Hexagonal LuTaAs2 from first principles

This crystal was derived from LuNbN2 (P63/mmc; itself a constructed crystal) by replacing Nb by Ta, then replacing N by As.

How was it computed?
Structure relaxed by r2SCAN in our DFT code. Relaxed separately: the hybrid HSE06 (our DFT code), PBEsol (our DFT code) and the machine-learned potential SevenNet-0.

Computing times, on virtual CPUs of a shared AMD EPYC server
Method | k-points | One run
r2SCAN (our DFT code) | 12×12×3 | 45 s on 1 CPU
r2SCAN (VASP) | 12×12×3 | not given
PBEsol (our DFT code) | 12×12×3 | 23 s on 1 CPU
mBEEF (VASP) | 12×12×3 | not given
r2SCAN+rVV10 (our DFT code) | 12×12×3 | 26 s on 1 CPU
HSE06 (our DFT code) | 10×10×3 | 28 s on 8 CPUs
HISS (our DFT code) | 10×10×3 | 30 s on 8 CPUs
SevenNet-0 | n/a | under 1 s on 1 CPU
One run is the wall time to compute the 8-atom cell from scratch, at fixed geometry with those k-points, plus any analysis of its bands, orbitals and charges, which differs between methods.

HSE06 tends to make a metal's bands too wide and its moments too large, so a GGA is often nearer to measurement. The density of states is a broadened average over interpolated bands, and can be 20% or more from the value at the Fermi level itself.

Where are the atoms?
The crystal is hexagonal (P63/mmc). Its primitive cell in extended XYZ format, in Å:
8
Lattice="3.7273 0 0 -1.8637 3.228 0 0 0 13.1666" pbc="T T T"
As 0 2.152 8.337
As 1.864 1.076 4.83
As 1.864 1.076 1.754
As 0 2.152 11.413
Ta 0 2.152 3.292
Ta 1.864 1.076 9.875
Lu 0 0 0
Lu 0 0 6.583

What is known of its stability?
At 0 K, r2SCAN finds no imaginary vibration at the zone centre, though SevenNet-0 finds it unstable, with imaginary vibration in a supercell of 32 atoms (down to 60i cm⁻¹).

What does the calculation predict?
Property | r2SCAN | HSE06 | PBEsol | SevenNet-0
Formation energy (eV/atom) | −0.969 | −0.989 | −0.853 | −0.720
Volume per atom (Å³) | 19.80 | 19.79 | 19.34 | 20.11
Bulk modulus (GPa) | n/a | 126 | 127 | 114
Density of states at E_F (states/eV per atom) | 0.05 | 0.05 | 0.08 | n/a
Shear modulus (GPa) | n/a | 74 | 70 | 31
Debye temperature from elasticity (K) | n/a | 324 | 314 | 212
Highest phonon at Γ (cm⁻¹) | 247 | 252 | 248 | 228

It has no band gap in r2SCAN, and the states at the Fermi level are mainly Ta d and Lu d. It has none in HSE06 or HISS either.